Relaxed structures from a DFT study of Hf(MeCp)2Me(OMe) adsorbed on bare RuO2(110)

They can include metastable forms and reference structures, such as a clean host or a free molecule. Learned potentials proposed many of the starting structures, and made any amorphous part.

A slab (C14H20HfO73Ru36, net moment 9.3 μB), relaxed in r2SCAN+rVV10 with the first 36 atoms held:
144
Lattice="11.253 0 0 -4.1649 10.4539 0 0 0 33" pbc="T T F"
O 0 0 5
O 8.683 1.742 5
O 6.114 3.484 5
O 3.544 5.227 5
O 0.975 6.969 5
O -1.594 8.711 5
O 2.367 0.725 6.229
Ru 4.341 0.871 6.229
Ru 9.967 0.871 6.229
O 6.316 1.017 6.229
O -0.202 2.467 6.229
Ru 1.772 2.613 6.229
Ru 7.398 2.613 6.229
O 3.747 2.759 6.229
O 8.481 4.21 6.229
Ru -0.797 4.356 6.229
Ru 4.829 4.356 6.229
O 1.177 4.501 6.229
O 5.911 5.952 6.229
Ru 2.26 6.098 6.229
Ru 7.886 6.098 6.229
O -1.392 6.244 6.229
O 3.342 7.694 6.229
Ru -0.31 7.84 6.229
Ru 5.316 7.84 6.229
O 7.29 7.986 6.229
O 0.773 9.436 6.229
Ru -2.879 9.582 6.229
Ru 2.747 9.582 6.229
O 4.721 9.728 6.229
O 0 0 7.457
O 8.683 1.742 7.457
O 6.114 3.484 7.457
O 3.544 5.227 7.457
O 0.975 6.969 7.457
O -1.594 8.711 7.457
O 4.339 0.867 8.112
O 1.781 2.601 8.111
O -0.793 4.352 8.1
O 7.882 6.098 8.098
O 5.311 7.844 8.1
O 2.734 9.585 8.108
Ru 5.613 0.005 9.349
Ru 0.495 3.476 9.326
Ru -2.083 5.227 9.317
Ru 6.596 6.97 9.323
Ru 4.025 8.714 9.326
O 1.979 0.141 9.399
O 6.705 1.596 9.374
Ru 3.068 1.733 9.355
Ru 8.683 1.738 9.401
O -0.595 1.883 9.383
O 4.14 3.336 9.377
Ru 6.112 3.483 9.405
O 8.088 3.629 9.371
O 1.567 5.081 9.375
Ru 3.539 5.226 9.405
O 5.515 5.372 9.373
O -1.005 6.824 9.383
Ru 0.966 6.972 9.406
O 2.944 7.114 9.383
O 7.685 8.56 9.386
Ru -1.598 8.708 9.44
O 0.373 8.859 9.397
O 5.114 10.306 9.376
Ru -4.159 10.446 9.406
O -0.794 4.359 10.545
O 7.884 6.101 10.546
O 4.347 0.867 10.634
O 1.779 2.61 10.576
O 5.313 7.847 10.564
O 2.736 9.582 10.57
O 8.661 1.726 11.321
O 6.113 3.486 11.329
O 3.535 5.216 11.326
O 0.971 6.959 11.348
O 7.072 10.439 11.348
O -1.598 8.707 11.383
Ru 1.765 2.59 12.438
Ru -0.8 4.35 12.395
Ru 7.867 6.095 12.396
Ru 5.295 7.846 12.417
Ru 2.726 9.582 12.423
Ru 4.33 0.86 12.536
O 2.352 0.71 12.594
O -0.213 2.481 12.566
Ru 7.408 2.625 12.615
O 3.738 2.738 12.61
O 8.499 4.231 12.56
Ru 4.823 4.364 12.616
O 1.162 4.454 12.599
O 5.905 5.983 12.575
O -1.407 6.232 12.576
O 3.336 7.704 12.642
Ru -0.271 7.794 12.6
O 7.273 7.98 12.618
O 0.769 9.414 12.649
Ru -2.929 9.61 12.593
O 4.677 9.715 12.635
Ru 9.925 0.884 12.66
O 6.303 1.003 12.652
Ru 2.268 6.053 12.671
O 6.185 3.594 13.715
O 11.161 0.02 13.771
O 8.697 1.775 13.803
O 3.536 5.209 13.804
O 0.965 6.821 13.775
O -1.548 8.715 14.388
H 2.232 2.392 14.579
H -2.068 6.714 14.646
O 4.21 0.829 14.732
H 1.996 8.384 14.833
H 0.461 2.232 14.867
H 5.787 2.136 15.017
H 7.886 7.903 15.012
C -2.299 7.691 15.076
H 7.286 0.478 15.339
C 1.43 2.371 15.343
H 4.189 2.837 15.292
C 4.803 1.944 15.422
H -3.832 10.13 15.633
H 1.466 3.351 15.821
C 1.567 8.613 15.796
H 0.231 6.873 16.047
Hf -0.681 9.873 15.986
H -2.017 7.637 16.135
C 1.688 1.272 16.322
C 1.056 0.007 16.364
C 7.176 0.202 16.39
H 4.9 1.722 16.488
C 0.621 7.793 16.453
C 1.892 9.7 16.63
H 3.95 10.177 16.686
H 7.081 1.118 16.974
C 2.556 1.339 17.443
C -2.654 9.769 17.515
H 3.166 2.188 17.713
C 0.311 8.397 17.691
H -2.984 8.796 17.845
C 1.079 9.595 17.784
C 2.428 0.148 18.188
H -0.368 8.018 18.439
H 1.099 10.275 18.623
H -1.227 10.372 19.109

A slab (C14H20HfO73Ru36, net moment 10 μB), relaxed in r2SCAN+rVV10 with the first 36 atoms held:
144
Lattice="11.253 0 0 -4.1649 10.4539 0 0 0 33" pbc="T T F"
O 0 0 5
O 8.683 1.742 5
O 6.114 3.484 5
O 3.544 5.227 5
O 0.975 6.969 5
O -1.594 8.711 5
O 2.367 0.725 6.229
Ru 4.341 0.871 6.229
Ru 9.967 0.871 6.229
O 6.316 1.017 6.229
O -0.202 2.467 6.229
Ru 1.772 2.613 6.229
Ru 7.398 2.613 6.229
O 3.747 2.759 6.229
O 8.481 4.21 6.229
Ru -0.797 4.356 6.229
Ru 4.829 4.356 6.229
O 1.177 4.501 6.229
O 5.911 5.952 6.229
Ru 2.26 6.098 6.229
Ru 7.886 6.098 6.229
O -1.392 6.244 6.229
O 3.342 7.694 6.229
Ru -0.31 7.84 6.229
Ru 5.316 7.84 6.229
O 7.29 7.986 6.229
O 0.773 9.436 6.229
Ru -2.879 9.582 6.229
Ru 2.747 9.582 6.229
O 4.721 9.728 6.229
O 0 0 7.457
O 8.683 1.742 7.457
O 6.114 3.484 7.457
O 3.544 5.227 7.457
O 0.975 6.969 7.457
O -1.594 8.711 7.457
O 4.344 0.869 8.102
O 1.772 2.612 8.101
O -0.8 4.356 8.099
O 7.887 6.097 8.099
O 5.314 7.84 8.101
O 2.745 9.582 8.106
Ru 5.615 0.006 9.34
Ru 3.072 1.732 9.33
Ru 0.487 3.484 9.316
Ru -2.082 5.226 9.326
Ru 6.601 6.968 9.321
Ru 4.027 8.714 9.326
Ru 0 -0.001 9.412
O 1.976 0.144 9.376
O 6.708 1.597 9.382
Ru 8.683 1.741 9.416
O -0.595 1.888 9.376
O 4.141 3.338 9.377
Ru 6.114 3.485 9.419
O 8.088 3.63 9.383
O 1.57 5.08 9.375
Ru 3.544 5.226 9.415
O 5.518 5.373 9.38
O -0.999 6.822 9.383
Ru 0.976 6.967 9.416
O 2.949 7.114 9.379
O 7.682 8.565 9.376
Ru -1.597 8.71 9.416
O 0.378 8.857 9.384
O 5.114 10.308 9.377
O 1.776 2.613 10.545
O 4.341 0.876 10.58
O -0.797 4.355 10.565
O 7.886 6.097 10.566
O 5.317 7.839 10.558
O 2.744 9.586 10.57
O 8.688 1.738 11.345
O 6.109 3.488 11.349
O 3.541 5.224 11.347
O 0.984 6.959 11.346
O -1.606 8.708 11.342
O 7.088 10.452 11.34
Ru 1.763 2.62 12.39
Ru -0.801 4.357 12.416
Ru 7.888 6.095 12.417
Ru 5.326 7.833 12.407
Ru 2.75 9.578 12.432
Ru 4.329 0.875 12.533
O 2.355 0.754 12.587
O 6.31 0.995 12.598
O -0.191 2.486 12.617
Ru 7.396 2.6 12.644
O 3.714 2.756 12.605
O 8.49 4.224 12.622
O 1.162 4.485 12.628
O 5.927 5.965 12.627
O -1.404 6.227 12.621
O 3.369 7.703 12.602
Ru -0.303 7.844 12.631
O 7.283 7.965 12.627
O 0.783 9.446 12.569
O 4.723 9.702 12.591
Ru 9.974 0.865 12.661
Ru 4.818 4.354 12.663
Ru 2.268 6.098 12.674
Ru -2.884 9.592 12.657
O 8.694 1.732 13.777
O 6.1 3.473 13.78
O 3.546 5.232 13.806
O 0.992 6.98 13.785
O -1.592 8.73 13.766
O 7.086 10.452 13.797
H 2.468 9.175 14.571
C 4.299 0.871 14.725
H 0.163 10.237 14.736
H 5.201 1.478 14.79
H 3.968 10.155 14.907
H 3.351 1.339 14.983
C 3.179 9.548 15.354
H 0.008 8.044 15.619
H 7.523 3.044 15.759
H 3.615 8.633 15.772
H 4.913 3.465 16.002
H -2.062 9.671 16.133
O 2.492 10.286 16.309
C -0.188 8.546 16.556
H 8.228 1.8 16.791
C 7.637 2.717 16.792
C -1.285 9.408 16.836
C 5.058 2.939 16.936
H 2.098 7.139 16.904
Hf 4.934 0.402 16.982
H 8.199 3.483 17.333
C 6.308 2.507 17.433
C 0.606 8.435 17.714
H 2.989 2.779 17.764
C 4.045 2.577 17.866
C 1.822 7.582 17.861
H 2.677 8.146 18.24
C -1.164 9.842 18.168
H 1.629 6.766 18.562
H 2.326 0.054 18.685
C 6.057 1.838 18.662
C 0.029 9.274 18.706
C 4.669 1.916 18.944
H 6.809 1.38 19.29
H 0.394 9.398 19.715
H 4.177 1.518 19.817

A slab (C14H20HfO73Ru36, net moment 9.4 μB), relaxed in r2SCAN+rVV10 with the first 36 atoms held:
144
Lattice="11.253 0 0 -4.1649 10.4539 0 0 0 33" pbc="T T F"
O 0 0 5
O 8.683 1.742 5
O 6.114 3.484 5
O 3.544 5.227 5
O 0.975 6.969 5
O -1.594 8.711 5
O 2.367 0.725 6.229
Ru 4.341 0.871 6.229
Ru 9.967 0.871 6.229
O 6.316 1.017 6.229
O -0.202 2.467 6.229
Ru 1.772 2.613 6.229
Ru 7.398 2.613 6.229
O 3.747 2.759 6.229
O 8.481 4.21 6.229
Ru -0.797 4.356 6.229
Ru 4.829 4.356 6.229
O 1.177 4.501 6.229
O 5.911 5.952 6.229
Ru 2.26 6.098 6.229
Ru 7.886 6.098 6.229
O -1.392 6.244 6.229
O 3.342 7.694 6.229
Ru -0.31 7.84 6.229
Ru 5.316 7.84 6.229
O 7.29 7.986 6.229
O 0.773 9.436 6.229
Ru -2.879 9.582 6.229
Ru 2.747 9.582 6.229
O 4.721 9.728 6.229
O 0 0 7.457
O 8.683 1.742 7.457
O 6.114 3.484 7.457
O 3.544 5.227 7.457
O 0.975 6.969 7.457
O -1.594 8.711 7.457
O 4.343 0.865 8.104
O 1.77 2.615 8.102
O -0.798 4.358 8.102
O 7.888 6.099 8.103
O 5.313 7.839 8.104
O 2.744 9.579 8.11
Ru 3.059 1.739 9.323
Ru 0.484 3.49 9.327
Ru -2.079 5.226 9.33
Ru 6.599 6.971 9.326
Ru 4.028 8.708 9.338
Ru 1.461 10.45 9.341
Ru 11.251 0 9.407
O 1.973 0.145 9.377
O 6.709 1.595 9.384
Ru 8.683 1.742 9.413
O -0.596 1.891 9.377
O 4.14 3.336 9.372
Ru 6.113 3.485 9.411
O 8.089 3.63 9.381
O 1.571 5.082 9.384
Ru 3.545 5.225 9.406
O 5.52 5.372 9.374
O -1 6.824 9.385
Ru 0.974 6.968 9.43
O 2.948 7.111 9.39
O 7.681 8.567 9.376
Ru -1.596 8.71 9.409
O 0.377 8.855 9.392
O 5.111 10.307 9.378
O 1.776 2.62 10.549
O 4.331 0.873 10.573
O -0.793 4.366 10.579
O 7.889 6.104 10.559
O 5.321 7.833 10.574
O 2.742 9.569 10.572
O 8.691 1.747 11.342
O 6.106 3.49 11.336
O 3.567 5.208 11.342
O -1.62 8.719 11.349
O 7.08 10.451 11.332
O 0.964 6.955 11.358
Ru 4.339 0.865 12.436
Ru 1.773 2.61 12.398
Ru -0.805 4.35 12.44
Ru 7.878 6.103 12.41
Ru 5.305 7.84 12.433
O 6.305 1.008 12.543
Ru 2.741 9.588 12.456
O 2.36 0.753 12.604
Ru 9.972 0.862 12.633
O -0.184 2.476 12.593
Ru 7.388 2.62 12.618
O 3.727 2.741 12.63
O 8.476 4.232 12.59
O 1.181 4.491 12.6
O 5.93 5.965 12.628
Ru 2.304 6.071 12.574
O -1.409 6.249 12.631
O 3.332 7.697 12.56
Ru -0.348 7.873 12.585
O 7.273 7.97 12.636
O 0.772 9.434 12.553
O 4.708 9.713 12.566
Ru 4.843 4.345 12.691
Ru -2.905 9.601 12.679
O 8.681 1.734 13.755
O 6.1 3.469 13.813
O 3.61 5.217 13.815
O -1.623 8.799 13.785
O 7.073 10.446 13.822
O 1.001 6.95 13.957
H 7.571 0.231 14.459
H -1.269 4.674 14.633
H -0.225 10.446 14.629
H 5.124 1.403 14.672
H 4.278 7.222 14.718
H 5.489 8.589 14.741
H 1.956 4.203 14.895
H -0.732 3.006 14.976
C 2.913 9.916 15.061
C 4.723 0.528 15.201
H 8.429 6.947 15.254
C 4.751 8.008 15.315
C -0.964 3.969 15.432
C 1.645 10.037 15.58
C 1.545 4.541 15.834
Hf 0.726 6.877 15.838
C 3.718 8.967 15.912
H 9.387 3.842 16.031
H 4.204 0.912 16.083
O -1.049 7.463 16.147
H 5.309 7.511 16.113
C 0.178 4.511 16.229
C -2.447 7.432 16.161
H -2.84 8.451 16.167
H 4.298 9.661 16.557
C 1.527 9.115 16.701
C 2.29 5.185 16.839
H 3.355 5.361 16.798
C 2.707 8.421 16.872
H 8.448 6.886 17.042
H 0.679 9.111 17.382
C 0.103 5.11 17.516
H 2.968 7.804 17.72
C 1.394 5.541 17.886
H -0.807 5.262 18.079
H 1.65 6.04 18.811

A slab (C14H20HfO73Ru36, net moment 3.3 μB), relaxed in rev-vdW-DF2 with the first 36 atoms held:
144
Lattice="11.316 0 0 -4.1882 10.5124 0 0 0 33.1848" pbc="T T F"
O 0 0 5.028
O 8.732 1.752 5.028
O 6.148 3.503 5.028
O 3.564 5.256 5.028
O 0.981 7.008 5.028
O -1.603 8.76 5.028
O 2.38 0.729 6.264
Ru 4.365 0.876 6.264
Ru 10.023 0.876 6.264
O 6.351 1.023 6.264
O -0.203 2.481 6.264
Ru 1.782 2.628 6.264
Ru 7.439 2.628 6.264
O 3.768 2.775 6.264
O 8.528 4.234 6.264
Ru -0.802 4.38 6.264
Ru 4.856 4.38 6.264
O 1.184 4.526 6.264
O 5.944 5.985 6.264
Ru 2.273 6.132 6.264
Ru 7.93 6.132 6.264
O -1.4 6.279 6.264
O 3.361 7.737 6.264
Ru -0.312 7.884 6.264
Ru 5.346 7.884 6.264
O 7.331 8.031 6.264
O 0.777 9.489 6.264
Ru -2.895 9.636 6.264
Ru 2.762 9.636 6.264
O 4.747 9.783 6.264
O 0 0 7.499
O 8.732 1.752 7.499
O 6.148 3.503 7.499
O 3.564 5.256 7.499
O 0.981 7.008 7.499
O -1.603 8.76 7.499
O 4.362 0.868 8.171
O 1.794 2.616 8.166
O -0.797 4.376 8.155
O 7.928 6.136 8.153
O 5.341 7.887 8.156
O 2.75 9.64 8.165
Ru 5.645 0.005 9.398
O 1.987 0.134 9.448
O 6.745 1.611 9.421
Ru 3.086 1.741 9.401
Ru 8.73 1.751 9.433
O -0.599 1.888 9.429
O 4.17 3.358 9.424
Ru 0.498 3.498 9.372
O 8.126 3.644 9.419
O 1.58 5.117 9.426
Ru 3.563 5.255 9.436
Ru 9.221 5.255 9.363
O 5.545 5.393 9.423
O -1.006 6.869 9.433
Ru 6.633 7.008 9.369
O 2.956 7.15 9.431
O 7.733 8.615 9.435
Ru 4.048 8.764 9.375
O 0.369 8.902 9.446
O 5.148 10.37 9.426
Ru 6.146 3.501 9.455
Ru 0.972 7.013 9.456
Ru -1.607 8.756 9.471
Ru -4.181 10.506 9.456
O 1.79 2.623 10.61
O -0.797 4.385 10.579
O 7.925 6.128 10.584
O 5.346 7.892 10.597
O 2.75 9.633 10.606
O 4.371 0.872 10.674
O 8.708 1.746 11.352
O 6.143 3.496 11.387
O 3.564 5.242 11.358
O 0.973 7.003 11.406
O -1.607 8.753 11.435
O 7.12 10.496 11.407
Ru 1.769 2.602 12.496
Ru -0.806 4.371 12.454
Ru 7.913 6.126 12.458
Ru 5.33 7.886 12.476
Ru 2.738 9.629 12.485
O 2.375 0.725 12.637
Ru 4.353 0.87 12.607
O -0.219 2.493 12.587
O 3.745 2.758 12.639
O 8.553 4.252 12.582
O 1.167 4.476 12.617
O 5.94 6.018 12.598
O -1.42 6.252 12.606
O 3.363 7.741 12.637
O 7.31 8.012 12.637
O 4.7 9.764 12.635
Ru 9.949 0.9 12.682
O 6.342 0.995 12.674
Ru 7.474 2.614 12.667
Ru 4.831 4.399 12.665
Ru 2.308 6.067 12.69
Ru -0.284 7.847 12.674
O 0.775 9.485 12.682
Ru -2.935 9.656 12.666
O 6.217 3.6 13.701
O 0.958 6.887 13.75
O 7.051 10.503 13.753
O 8.746 1.791 13.915
O 3.566 5.239 13.907
O -1.589 8.725 14.491
H 2.157 2.39 14.619
H -2.219 6.73 14.62
O 4.235 0.88 14.828
H 1.992 8.453 14.866
H 0.385 2.268 14.988
H 5.776 2.256 15.084
C -2.373 7.689 15.14
H 7.879 7.962 15.134
H 4.142 2.912 15.348
H 7.289 0.516 15.401
C 1.383 2.38 15.428
C 4.791 2.036 15.497
H -3.875 10.176 15.673
C 1.553 8.672 15.837
H 1.465 3.366 15.91
Hf -0.693 9.94 16.035
H 0.221 6.912 16.078
H -2.043 7.537 16.181
C 1.664 1.268 16.39
C -3.146 10.504 16.413
C 7.178 0.217 16.454
C 0.607 7.84 16.491
H 4.897 1.837 16.574
C 1.874 9.76 16.682
H 3.94 10.249 16.741
H 7.078 1.128 17.06
C 2.539 1.323 17.512
C -2.679 9.793 17.552
C 0.293 8.434 17.735
H 3.144 2.18 17.798
C 1.057 9.641 17.837
H -3.002 8.803 17.868
C 2.425 0.113 18.238
H -0.386 8.041 18.487
H 1.077 10.317 18.69
H -1.252 10.388 19.166

A slab (C14H20HfO73Ru36, net moment 7.1 μB), relaxed in vdW-DF2 with the first 36 atoms held:
144
Lattice="11.6063 0 0 -4.2956 10.7821 0 0 0 34.0362" pbc="T T F"
O 0 0 5.157
O 8.956 1.797 5.157
O 6.306 3.593 5.157
O 3.655 5.391 5.157
O 1.006 7.188 5.157
O -1.644 8.985 5.157
O 2.441 0.748 6.425
Ru 4.477 0.898 6.425
Ru 10.28 0.898 6.425
O 6.514 1.049 6.425
O -0.208 2.545 6.425
Ru 1.828 2.695 6.425
Ru 7.63 2.695 6.425
O 3.865 2.846 6.425
O 8.747 4.342 6.425
Ru -0.822 4.493 6.425
Ru 4.981 4.493 6.425
O 1.214 4.642 6.425
O 6.097 6.139 6.425
Ru 2.331 6.29 6.425
Ru 8.134 6.29 6.425
O -1.436 6.44 6.425
O 3.447 7.936 6.425
Ru -0.32 8.086 6.425
Ru 5.483 8.086 6.425
O 7.519 8.237 6.425
O 0.797 9.732 6.425
Ru -2.969 9.883 6.425
Ru 2.833 9.883 6.425
O 4.869 10.034 6.425
O 0 0 7.691
O 8.956 1.797 7.691
O 6.306 3.593 7.691
O 3.655 5.391 7.691
O 1.006 7.188 7.691
O -1.644 8.985 7.691
O 4.477 0.895 8.383
O 1.838 2.685 8.375
O -0.818 4.491 8.364
O 8.131 6.291 8.363
O 5.479 8.091 8.367
O 2.822 9.886 8.376
Ru 5.792 0.007 9.648
Ru 3.167 1.788 9.648
Ru 0.51 3.589 9.615
Ru -2.148 5.391 9.609
Ru 6.804 7.189 9.615
Ru 4.153 8.989 9.621
O 2.043 0.139 9.691
O 6.92 1.651 9.67
Ru 8.958 1.794 9.688
O -0.612 1.941 9.671
O 4.275 3.446 9.672
Ru 6.305 3.592 9.691
O 8.339 3.738 9.664
O 1.62 5.246 9.668
Ru 3.652 5.392 9.689
O 5.687 5.536 9.666
O -1.034 7.045 9.678
Ru 0.997 7.194 9.691
O 3.036 7.337 9.672
O 7.933 8.834 9.68
Ru -1.645 8.982 9.724
O 0.381 9.136 9.69
O 5.278 10.634 9.668
Ru -4.286 10.775 9.689
O 1.835 2.692 10.887
O -0.818 4.497 10.866
O 8.131 6.29 10.864
O 5.484 8.096 10.884
O 2.823 9.884 10.892
O 4.483 0.894 10.959
O 8.944 1.788 11.663
O 6.305 3.591 11.665
O 3.653 5.387 11.664
O 1.01 7.185 11.68
O -1.645 8.983 11.743
O 7.295 10.778 11.679
Ru 1.822 2.681 12.81
Ru -0.822 4.49 12.784
Ru 8.124 6.288 12.777
Ru 5.474 8.09 12.807
Ru 2.815 9.887 12.813
Ru 4.461 0.893 12.937
O 8.774 4.367 12.928
O 6.102 6.174 12.94
O -1.444 6.425 12.941
O 2.426 0.746 12.966
Ru 10.244 0.912 13.038
O 6.5 1.026 13.015
O -0.205 2.568 12.954
Ru 7.641 2.701 12.993
O 3.842 2.832 12.978
Ru 4.98 4.501 12.987
O 1.195 4.6 12.967
Ru 2.349 6.255 13.039
Ru -0.272 8.047 12.996
O 3.454 7.959 12.991
O 7.512 8.227 12.977
O 0.798 9.723 13.022
Ru -3.018 9.916 12.973
O 4.83 10.011 12.991
O 11.539 0.007 14.143
O 6.372 3.683 14.089
O 1.004 7.082 14.146
O 8.973 1.819 14.193
O 3.652 5.387 14.187
H -2.183 6.909 15.049
O -1.57 8.918 15.009
H 1.923 2.307 15.108
O 4.292 0.901 15.287
H 2.069 8.736 15.355
H 5.749 2.388 15.51
C -2.366 7.828 15.604
H 8.182 8.09 15.574
H 0.263 2.331 15.72
H 4.084 2.957 15.701
H 7.351 0.604 15.83
C 4.778 2.145 15.916
C 1.309 2.362 16.024
H -3.959 10.366 16.218
C 1.64 8.948 16.32
H 1.526 3.328 16.486
Hf -0.698 10.183 16.506
H 0.363 7.154 16.616
H -2.066 7.646 16.638
C 7.296 0.315 16.881
C -3.238 10.704 16.944
C 1.637 1.222 16.954
H 4.862 2.01 16.994
C 0.726 8.093 17
C 1.935 10.064 17.148
H 3.98 10.684 17.145
H 7.152 1.218 17.477
C 2.529 1.275 18.069
C -2.728 9.972 18.059
C 0.41 8.697 18.244
C 1.14 9.932 18.322
H 3.102 2.137 18.372
H -3.019 8.976 18.353
C 2.465 0.037 18.763
H -0.234 8.291 19.008
H 1.149 10.613 19.161
H -1.309 10.577 19.674

A slab (C14H20HfO73Ru36, net moment 3 μB), relaxed in rev-vdW-DF2 with the first 36 atoms held:
144
Lattice="11.316 0 0 -4.1882 10.5124 0 0 0 33.1848" pbc="T T F"
O 0 0 5.028
O 8.732 1.752 5.028
O 6.148 3.503 5.028
O 3.564 5.256 5.028
O 0.981 7.008 5.028
O -1.603 8.76 5.028
O 2.38 0.729 6.264
Ru 4.365 0.876 6.264
Ru 10.023 0.876 6.264
O 6.351 1.023 6.264
O -0.203 2.481 6.264
Ru 1.782 2.628 6.264
Ru 7.439 2.628 6.264
O 3.768 2.775 6.264
O 8.528 4.234 6.264
Ru -0.802 4.38 6.264
Ru 4.856 4.38 6.264
O 1.184 4.526 6.264
O 5.944 5.985 6.264
Ru 2.273 6.132 6.264
Ru 7.93 6.132 6.264
O -1.4 6.279 6.264
O 3.361 7.737 6.264
Ru -0.312 7.884 6.264
Ru 5.346 7.884 6.264
O 7.331 8.031 6.264
O 0.777 9.489 6.264
Ru -2.895 9.636 6.264
Ru 2.762 9.636 6.264
O 4.747 9.783 6.264
O 0 0 7.499
O 8.732 1.752 7.499
O 6.148 3.503 7.499
O 3.564 5.256 7.499
O 0.981 7.008 7.499
O -1.603 8.76 7.499
O 4.374 0.877 8.16
O 1.783 2.633 8.158
O -0.8 4.388 8.158
O 7.932 6.132 8.16
O 5.346 7.888 8.16
O 2.76 9.632 8.167
Ru 0 0.003 9.437
O 1.983 0.142 9.418
O 6.758 1.607 9.438
Ru 3.079 1.75 9.37
O -0.602 1.898 9.42
O 4.172 3.364 9.427
Ru 0.488 3.513 9.374
Ru 6.153 3.503 9.444
O 8.136 3.643 9.428
O 1.585 5.121 9.433
Ru -2.089 5.258 9.379
O 5.548 5.397 9.422
O -1.001 6.873 9.434
Ru 6.637 7.011 9.374
O 2.959 7.147 9.431
O 7.732 8.622 9.426
Ru 4.045 8.761 9.387
O 0.375 8.9 9.432
O 5.142 10.373 9.43
Ru 1.477 10.505 9.392
Ru 8.737 1.752 9.464
Ru 3.566 5.257 9.454
Ru 0.978 7.01 9.455
Ru -1.604 8.763 9.459
O 4.356 0.871 10.607
O 1.79 2.643 10.582
O -0.795 4.393 10.617
O 7.937 6.142 10.595
O 5.348 7.877 10.609
O 2.755 9.617 10.616
O 0.002 0.01 11.358
O 8.75 1.767 11.403
O 6.162 3.514 11.371
O 3.589 5.262 11.398
O 0.974 7.017 11.395
O -1.611 8.784 11.408
Ru 4.379 0.881 12.503
Ru 1.794 2.644 12.454
Ru -0.797 4.387 12.508
Ru 7.936 6.154 12.471
Ru 5.336 7.896 12.496
O 2.379 0.777 12.619
O 6.349 1.03 12.57
O -0.164 2.501 12.613
O 3.765 2.764 12.616
O 8.538 4.276 12.616
O 1.187 4.528 12.614
O 5.977 6.012 12.632
Ru 2.306 6.14 12.635
O -1.409 6.289 12.636
O 3.36 7.77 12.609
O 7.312 8.03 12.632
O 0.804 9.509 12.61
Ru 2.779 9.668 12.6
O 4.755 9.775 12.592
Ru 10.07 0.856 12.685
Ru 7.443 2.648 12.666
Ru 4.905 4.366 12.689
Ru -0.327 7.93 12.653
Ru -2.95 9.692 12.705
O -1.612 8.83 13.744
O 8.744 1.746 13.759
O 3.601 5.262 13.751
O 0 0.002 13.947
O 6.156 3.503 13.878
O 1.011 7.006 14.027
H 4.053 0.294 14.455
H 7.648 0.275 14.488
H -1.109 4.709 14.601
H 5.43 8.499 14.698
H 5.273 1.677 14.756
H 4.198 7.128 14.767
C 2.871 9.92 14.873
H 2.042 4.205 14.964
H -0.719 3.012 15.095
C 4.818 0.753 15.154
C 4.659 7.968 15.307
C -0.896 4.03 15.468
C 1.636 10.231 15.526
H -2.725 7.13 15.579
C 3.637 8.986 15.82
C 1.626 4.553 15.906
H 4.188 1.038 16.011
H 9.475 4.022 16.03
Hf 0.875 6.934 15.957
H 5.224 7.535 16.15
C 0.249 4.554 16.28
O -0.867 7.635 16.326
C -2.265 7.655 16.435
H -2.627 8.695 16.413
H 4.231 9.704 16.438
C 1.493 9.422 16.673
C 2.564 8.498 16.791
C 2.377 5.159 16.942
H 3.453 5.315 16.929
H -2.588 7.17 17.374
H 0.666 9.53 17.379
C 0.17 5.138 17.579
H 2.857 8.078 17.759
C 1.472 5.521 17.981
H -0.749 5.299 18.139
H 1.732 6.006 18.92
